Relaxed crystal structures

Zn3PBr2Cl (Pm), relaxed in HSEsol:
{"group": "Pm", "cell": {"a": 6.51, "b": 3.99, "c": 6.876, "beta": 91.08}, "sites": [["Zn", "1a", 0, 0, 0], ["Zn", "1a", 0.4897, 0, 0.7373], ["Zn", "1b", 0.0392, 0.5, 0.5735], ["P", "1a", 0.1417, 0, 0.7009], ["Br", "1b", 0.1102, 0.5, 0.2042], ["Br", "1b", 0.6413, 0.5, 0.5587], ["Cl", "1a", 0.6509, 0, 0.0343]]}

ZnSiAsP (I212121), relaxed in HSEsol:
{"group": "I2_12_12_1", "cell": {"a": 5.442, "b": 5.484, "c": 10.635}, "sites": [["Zn", "4c", 0, 0.25, 0.1177], ["Si", "4c", 0, 0.25, 0.6213], ["As", "4a", 0.261, 0, 0.25], ["P", "4b", 0.25, 0.5206, 0]]}

LiZnP (F-43m), relaxed in HSEsol:
{"group": "F-43m", "cell": {"a": 5.679}, "sites": [["Li", "4a", 0, 0, 0], ["Zn", "4b", 0.5, 0.5, 0.5], ["P", "4c", 0.25, 0.25, 0.25]]}

ZnSnP2 (I-42d), relaxed in HSEsol:
{"group": "I-42d", "cell": {"a": 5.618, "c": 11.243}, "sites": [["Zn", "4a", 0, 0, 0], ["Sn", "4b", 0, 0, 0.5], ["P", "8d", 0.2307, 0.25, 0.125]]}

ZnGeAsP (I212121), relaxed in HSEsol:
{"group": "I2_12_12_1", "cell": {"a": 5.509, "b": 5.554, "c": 10.879}, "sites": [["Zn", "4c", 0, 0.25, 0.117], ["Ge", "4c", 0, 0.25, 0.6224], ["As", "4a", 0.7516, 0, 0.25], ["P", "4b", 0.25, 0.99, 0]]}

Zn2Si2As3P (C2), relaxed in HSEsol:
{"group": "C2", "cell": {"a": 12.037, "b": 5.531, "c": 5.512, "beta": 116.91}, "sites": [["Zn", "4c", 0.1213, 0, 0.8627], ["Si", "4c", 0.1232, 0.5134, 0.3786], ["As", "2a", 0, 0.2732, 0], ["As", "4c", 0.2499, 0.7595, 0.2622], ["P", "2b", 0, 0.7388, 0.5]]}

Zn2Si2AsP3 (C2), relaxed in HSEsol:
{"group": "C2", "cell": {"a": 11.797, "b": 5.402, "c": 5.421, "beta": 117.01}, "sites": [["Zn", "4c", 0.1286, 0, 0.8704], ["Si", "4c", 0.1268, 0.5131, 0.382], ["As", "2a", 0, 0.2703, 0], ["P", "2b", 0, 0.7414, 0.5], ["P", "4c", 0.2498, 0.7594, 0.2689]]}

ZnGaPS (R3m), relaxed in HSEsol:
{"group": "R3m", "cell": {"a": 3.814, "c": 18.734}, "sites": [["Zn", "3a", 0, 0, 0], ["Ga", "3a", 0, 0, 0.4978], ["P", "3a", 0, 0, 0.1247], ["S", "3a", 0, 0, 0.6221]]}

Zn2PN3 (Cmc21), relaxed in HSEsol:
{"group": "Cmc2_1", "cell": {"a": 9.277, "b": 5.412, "c": 4.894}, "sites": [["Zn", "8b", 0.1648, 0.1598, 0], ["P", "4a", 0, 0.3401, 0.4881], ["N", "4a", 0, 0.3812, 0.8346], ["N", "8b", 0.1445, 0.1957, 0.405]]}

Zn3PBr3 (Pm), relaxed in HSEsol:
{"group": "Pm", "cell": {"a": 6.564, "b": 3.991, "c": 6.893, "beta": 89.81}, "sites": [["Zn", "1a", 0, 0, 0], ["Zn", "1a", 0.4827, 0, 0.7306], ["Zn", "1b", 0.0366, 0.5, 0.5715], ["P", "1a", 0.1376, 0, 0.697], ["Br", "1a", 0.6348, 0, 0.0492], ["Br", "1b", 0.1123, 0.5, 0.2017], ["Br", "1b", 0.6411, 0.5, 0.5562]]}

GaP (F-43m), relaxed in HSEsol:
{"group": "F-43m", "cell": {"a": 5.423}, "sites": [["Ga", "4a", 0, 0, 0], ["P", "4c", 0.25, 0.25, 0.25]]}
